Relaxed structures from a DFT study of the reaction O-H* + Si2H6 → O-SiH3* + SiH4 (first ligand exchange) on hydroxylated α-Al2O3(0001), with 15.3 bridging OH per nm²

They can include metastable forms and reference structures, such as a clean host or a free molecule. Learned potentials proposed many of the starting structures, and made any amorphous part.

A slab (Al49H23O84Si), relaxed in r2SCAN+rVV10 with the first 35 atoms held:
157
Lattice="12.5758 0 0 -6.2879 10.891 0 0 0 25" pbc="T T F"
Al 0.001 0 6
Al 8.085 1.556 6
Al 3.594 3.112 6
Al -0.897 4.668 6
Al 7.187 6.224 6
Al 2.696 7.78 6
Al -1.796 9.335 6
O 11.002 0.59 6.137
O 1.299 1.069 6.137
O 3.871 1.453 6.137
O 6.511 2.146 6.137
O 9.383 2.625 6.137
O -0.621 3.009 6.137
O 2.019 3.702 6.137
O 4.892 4.181 6.137
O 7.464 4.565 6.137
O -2.472 5.258 6.137
O 0.401 5.737 6.137
O 2.972 6.121 6.137
O 5.612 6.814 6.137
O -4.091 7.293 6.137
O -1.519 7.677 6.137
O 1.121 8.369 6.137
O 3.994 8.848 6.137
O 6.565 9.233 6.137
O -3.37 9.925 6.137
O -0.498 10.404 6.137
O 2.074 10.789 6.137
Al 5.391 1.038 7.002
Al 0.899 2.594 7.002
Al 8.984 4.149 7.002
Al 4.492 5.705 7.002
Al 0.001 7.261 7.002
Al -4.491 8.817 7.002
Al 3.594 10.373 7.002
Al 2.695 0.518 7.28
Al 10.78 2.074 7.281
Al 6.289 3.631 7.28
Al 1.797 5.187 7.281
Al -2.695 6.743 7.28
Al 5.39 8.299 7.283
Al 0.9 9.855 7.28
O 4.277 0.067 8.279
O 6.79 0.561 8.278
O 9.599 0.933 8.278
O -0.215 1.622 8.282
O 2.298 2.116 8.279
O 5.107 2.49 8.28
O 7.869 3.176 8.28
O 10.382 3.67 8.276
O 0.616 4.046 8.281
O 3.375 4.733 8.283
O 5.888 5.224 8.277
O 8.699 5.6 8.275
O -1.111 6.288 8.281
O 1.4 6.782 8.28
O 4.203 7.152 8.284
O 6.97 7.845 8.277
O -3.09 8.34 8.274
O -0.281 8.712 8.277
O 2.477 9.402 8.277
O 4.992 9.895 8.277
O -4.774 10.27 8.279
Al 3.594 3.111 9.146
Al -0.897 4.665 9.146
Al 7.185 6.222 9.146
Al -1.793 9.334 9.145
Al 8.089 1.554 9.153
Al 2.693 7.784 9.153
Al -6.287 10.889 9.158
Al 5.394 1.038 9.611
Al 0.895 2.592 9.613
Al 8.979 4.148 9.608
Al 4.486 5.707 9.617
Al 0.004 7.262 9.61
Al -4.496 8.821 9.608
Al 3.594 10.372 9.614
O 8.362 0.121 10.463
O 11.188 0.48 10.468
O 1.113 0.968 10.471
O 3.871 1.674 10.463
O 6.695 2.037 10.47
O 9.197 2.521 10.466
O -0.623 3.236 10.464
O 2.2 3.587 10.478
O 4.698 4.077 10.473
O 7.465 4.79 10.46
O -2.287 5.147 10.459
O 0.219 5.637 10.479
O 2.953 6.323 10.483
O 5.803 6.7 10.459
O 8.308 7.188 10.45
O -1.517 7.9 10.458
O 1.311 8.249 10.471
O 3.806 8.739 10.453
O 6.565 9.46 10.461
O -3.184 9.815 10.463
O -0.678 10.299 10.462
Al 2.692 0.515 11.384
Al 10.78 2.071 11.389
Al 6.294 3.643 11.393
Al 1.789 5.177 11.401
Al -2.696 6.745 11.376
Al 5.398 8.297 11.405
Al 0.913 9.844 11.384
Al 12.549 0.011 11.738
Al 8.061 1.579 11.725
Al 3.591 3.116 11.708
Al -0.933 4.69 11.71
Al 7.184 6.256 11.711
Al 2.721 7.781 11.721
Al -1.816 9.359 11.71
O 6.945 0.433 12.612
H 4.837 0.594 12.64
O 9.602 1.106 12.568
O -0.426 1.542 12.631
O 2.471 1.998 12.633
O 5.126 2.657 12.569
O 7.658 3.104 12.628
O -2.049 3.561 12.606
O 0.598 4.235 12.591
O 3.187 4.642 12.616
O 6.041 5.143 12.593
O 8.717 5.767 12.558
O -1.321 6.219 12.617
H -0.615 6.885 12.592
O 4.252 7.377 12.584
O 6.8 7.777 12.603
O -2.939 8.228 12.597
H 7.549 8.394 12.625
O -0.278 8.875 12.561
O 2.276 9.297 12.624
O 5.119 9.778 12.587
O -4.762 10.441 12.564
O -2.21 10.877 12.624
H 0.33 2.151 12.663
H 8.412 3.717 12.657
H 4.459 6.436 12.69
O 1.605 6.687 12.702
H 3.043 9.895 12.678
H 7.344 0.152 13.44
H 2.904 1.646 13.416
H -1.661 3.277 13.437
H -2.564 7.952 13.436
H 5.365 9.411 13.439
H 9.776 1.347 13.477
H 5.319 2.905 13.472
H 0.647 4.544 13.499
H 2.814 4.455 13.479
H 6.383 4.9 13.456
H 8.876 6.032 13.463
H -0.153 9.164 13.466
H -4.607 10.661 13.482
Si 1.586 6.824 14.323
H 0.451 7.637 14.829
H 1.364 5.452 14.901
H 2.841 7.326 14.919

A slab (Al49H23O84Si), relaxed in r2SCAN+rVV10 with the first 35 atoms held:
157
Lattice="12.5758 0 0 -6.2879 10.891 0 0 0 25" pbc="T T F"
Al 0.001 0 6
Al 8.085 1.556 6
Al 3.594 3.112 6
Al -0.897 4.668 6
Al 7.187 6.224 6
Al 2.696 7.78 6
Al -1.796 9.335 6
O 11.002 0.59 6.137
O 1.299 1.069 6.137
O 3.871 1.453 6.137
O 6.511 2.146 6.137
O 9.383 2.625 6.137
O -0.621 3.009 6.137
O 2.019 3.702 6.137
O 4.892 4.181 6.137
O 7.464 4.565 6.137
O -2.472 5.258 6.137
O 0.401 5.737 6.137
O 2.972 6.121 6.137
O 5.612 6.814 6.137
O -4.091 7.293 6.137
O -1.519 7.677 6.137
O 1.121 8.369 6.137
O 3.994 8.848 6.137
O 6.565 9.233 6.137
O -3.37 9.925 6.137
O -0.498 10.404 6.137
O 2.074 10.788 6.137
Al 5.39 1.038 7.002
Al 0.899 2.594 7.002
Al 8.984 4.149 7.002
Al 4.492 5.705 7.002
Al 0.001 7.261 7.002
Al -4.49 8.817 7.002
Al 3.594 10.373 7.002
Al 2.695 0.519 7.28
Al 10.78 2.075 7.281
Al 6.289 3.631 7.281
Al 1.797 5.187 7.282
Al -2.694 6.742 7.281
Al 5.391 8.299 7.281
Al 0.899 9.855 7.28
O 4.276 0.065 8.279
O 6.789 0.559 8.278
O 9.598 0.933 8.279
O -0.215 1.622 8.28
O 2.298 2.116 8.277
O 5.107 2.489 8.278
O 7.869 3.177 8.281
O 10.382 3.671 8.277
O 0.616 4.047 8.28
O 3.376 4.735 8.283
O 5.89 5.226 8.276
O 8.699 5.601 8.278
O -1.112 6.288 8.283
O 1.4 6.782 8.28
O 4.205 7.154 8.283
O 6.97 7.845 8.279
O -3.092 8.338 8.277
O -0.282 8.711 8.279
O 2.478 9.402 8.279
O 4.992 9.895 8.278
O -4.774 10.268 8.278
Al 7.186 6.222 9.15
Al 2.693 7.782 9.148
Al -1.794 9.333 9.148
Al 0.002 0.001 9.151
Al 8.086 1.555 9.152
Al 3.595 3.11 9.15
Al -0.897 4.664 9.151
Al 5.389 1.037 9.611
Al 0.897 2.596 9.612
Al 8.981 4.15 9.611
Al 4.487 5.705 9.615
Al 0 7.261 9.613
Al -4.494 8.819 9.609
Al 3.593 10.375 9.611
O 8.362 0.119 10.466
O 11.187 0.48 10.467
O 1.113 0.966 10.465
O 3.871 1.675 10.463
O 6.696 2.031 10.468
O 9.198 2.52 10.466
O -0.624 3.235 10.458
O 2.208 3.588 10.465
O 4.708 4.075 10.464
O 7.463 4.788 10.463
O -2.287 5.147 10.466
O 0.222 5.639 10.48
O 2.958 6.341 10.48
O 5.799 6.701 10.461
O 8.297 7.188 10.462
O -1.522 7.899 10.461
O 1.307 8.258 10.47
O 3.808 8.742 10.46
O 6.565 9.458 10.46
O -3.187 9.814 10.465
O -0.683 10.298 10.464
Al 2.695 0.518 11.387
Al 10.782 2.077 11.387
Al 6.292 3.628 11.388
Al 1.804 5.174 11.406
Al -2.703 6.74 11.381
Al 5.399 8.301 11.384
Al 0.902 9.851 11.386
Al 12.554 0.022 11.723
Al 8.065 1.574 11.724
Al 3.578 3.127 11.719
Al -0.917 4.694 11.722
Al 7.161 6.243 11.721
Al 2.689 7.795 11.712
Al -1.822 9.357 11.716
O 0.626 4.216 12.55
O 4.237 7.323 12.535
O 6.942 0.436 12.609
H 4.821 0.601 12.649
O 9.607 1.103 12.569
O -0.421 1.546 12.625
O 2.447 2 12.607
H 0.336 2.156 12.64
O 5.117 2.651 12.567
O 7.663 3.096 12.628
O -2.04 3.563 12.61
O 3.175 4.644 12.623
O 6.039 5.11 12.609
O 8.704 5.766 12.565
O -1.324 6.221 12.622
H -0.618 6.887 12.594
O 6.769 7.767 12.623
O -2.947 8.225 12.603
H 7.525 8.378 12.647
O -0.28 8.873 12.561
O 2.274 9.305 12.633
O 5.138 9.782 12.602
O -4.768 10.436 12.565
O -2.219 10.875 12.626
H 8.416 3.711 12.651
H 3.92 5.267 12.653
O 1.593 6.688 12.693
H 3.03 9.917 12.67
H 7.324 0.158 13.445
H 2.833 1.721 13.44
H -1.65 3.28 13.441
H 6.432 4.828 13.438
H -2.568 7.948 13.44
H 5.507 9.491 13.439
H 9.773 1.36 13.475
H 5.277 2.914 13.473
H 0.819 4.383 13.474
H 8.872 6.023 13.471
H 4.401 7.488 13.462
H -0.134 9.127 13.472
H -4.601 10.686 13.474
Si 1.592 6.712 14.318
H 1.156 5.405 14.886
H 2.925 7.003 14.91
H 0.645 7.721 14.861

A slab (Al49H23O84Si), relaxed in r2SCAN+rVV10 with the first 35 atoms held:
157
Lattice="12.5758 0 0 -6.2879 10.891 0 0 0 25" pbc="T T F"
Al 0.001 0 6
Al 8.085 1.556 6
Al 3.594 3.112 6
Al -0.897 4.668 6
Al 7.187 6.224 6
Al 2.696 7.78 6
Al -1.796 9.335 6
O 11.002 0.59 6.137
O 1.299 1.069 6.137
O 3.871 1.453 6.137
O 6.511 2.146 6.137
O 9.383 2.625 6.137
O -0.621 3.009 6.137
O 2.019 3.702 6.137
O 4.892 4.181 6.137
O 7.464 4.565 6.137
O -2.472 5.258 6.137
O 0.401 5.737 6.137
O 2.972 6.121 6.137
O 5.612 6.814 6.137
O -4.091 7.293 6.137
O -1.519 7.677 6.137
O 1.121 8.369 6.137
O 3.994 8.848 6.137
O 6.565 9.233 6.137
O -3.37 9.925 6.137
O -0.498 10.404 6.137
O 2.074 10.788 6.137
Al 5.39 1.038 7.002
Al 0.899 2.594 7.002
Al 8.984 4.149 7.002
Al 4.492 5.705 7.002
Al 0.001 7.261 7.002
Al -4.49 8.817 7.002
Al 3.594 10.373 7.002
Al 2.694 0.519 7.284
Al 10.781 2.074 7.28
Al 6.29 3.629 7.281
Al 1.797 5.186 7.279
Al -2.695 6.743 7.28
Al 5.393 8.299 7.283
Al 0.898 9.856 7.279
O 4.277 0.066 8.278
O 6.789 0.555 8.278
O 9.597 0.931 8.278
O -0.217 1.623 8.272
O 2.297 2.122 8.281
O 5.11 2.492 8.282
O 7.871 3.173 8.283
O 10.381 3.668 8.276
O 0.615 4.051 8.279
O 3.386 4.735 8.278
O 5.893 5.221 8.283
O 8.701 5.596 8.281
O -1.119 6.291 8.274
O 1.402 6.785 8.28
O 4.21 7.153 8.282
O 6.97 7.842 8.28
O -3.094 8.338 8.279
O -0.289 8.714 8.282
O 2.478 9.4 8.28
O 4.994 9.894 8.279
O -4.776 10.265 8.274
Al -0.906 4.665 9.146
Al 7.194 6.222 9.15
Al 2.7 7.783 9.149
Al 0.006 0.006 9.15
Al 8.087 1.548 9.152
Al 3.601 3.113 9.155
Al -1.811 9.341 9.157
Al 5.383 1.028 9.615
Al 0.908 2.589 9.615
Al 8.984 4.138 9.617
Al 4.502 5.694 9.606
Al -0.016 7.287 9.594
Al -4.488 8.824 9.62
Al 3.596 10.371 9.612
O 1.09 0.95 10.446
O 3.86 1.664 10.446
O 2.231 3.648 10.448
O 0.189 5.66 10.439
O 8.366 0.112 10.467
O 11.18 0.471 10.469
O 6.706 2.019 10.46
O 9.209 2.515 10.477
O -0.61 3.229 10.456
O 4.696 4.075 10.502
O 7.459 4.776 10.471
O -2.282 5.126 10.474
O 2.988 6.33 10.474
O 5.803 6.689 10.467
O 8.298 7.174 10.461
O -1.529 7.897 10.468
O 1.308 8.251 10.47
O 3.812 8.734 10.46
O 6.564 9.442 10.467
O -3.199 9.824 10.477
O -0.681 10.291 10.473
Al 1.745 5.236 11.281
Al 10.809 2.069 11.4
Al 6.292 3.601 11.377
Al -2.704 6.714 11.378
Al 5.407 8.285 11.39
Al 0.904 9.844 11.382
Al 2.646 0.574 11.49
Al 8.079 1.567 11.725
Al 3.547 3.005 11.73
Al -0.867 4.668 11.733
Al 7.166 6.234 11.72
Al 2.714 7.801 11.73
Al -1.846 9.366 11.715
Al 6.254 10.874 11.717
O 5.137 2.614 12.525
O 0.738 4.284 12.53
O 4.258 7.311 12.544
O 6.955 0.422 12.619
O 9.619 1.108 12.58
O -0.408 1.494 12.643
O 2.338 2.069 12.571
O 7.66 3.092 12.627
H 1.149 3.387 12.588
O -1.969 3.548 12.64
H 4.294 5.127 12.631
O 6.01 5.105 12.616
O 8.696 5.734 12.568
O -1.315 6.203 12.616
O 1.72 6.591 12.614
H -0.744 6.986 12.588
O 6.781 7.752 12.627
O -2.958 8.203 12.585
O -0.288 8.836 12.589
O 2.272 9.305 12.63
O 5.124 9.751 12.601
O -4.796 10.447 12.62
O -2.231 10.861 12.637
H 4.78 0.613 12.684
H 0.487 1.889 12.708
H 8.405 3.716 12.653
H 7.534 8.366 12.667
H 3.025 9.92 12.668
O 3.421 4.643 12.792
H 0.919 6.822 13.077
H 7.374 0.138 13.436
H -1.535 3.255 13.447
H 6.388 4.791 13.443
H 5.517 9.493 13.439
H 1.65 0.006 13.456
H 9.783 1.373 13.484
H 5.315 2.644 13.464
H 8.879 5.984 13.473
H 4.387 7.54 13.464
H -2.66 7.985 13.47
H -0.181 9.209 13.467
Si 3.117 4.658 14.461
H 1.763 4.226 14.807
H 3.407 6.022 14.954
H 4.125 3.746 15.063
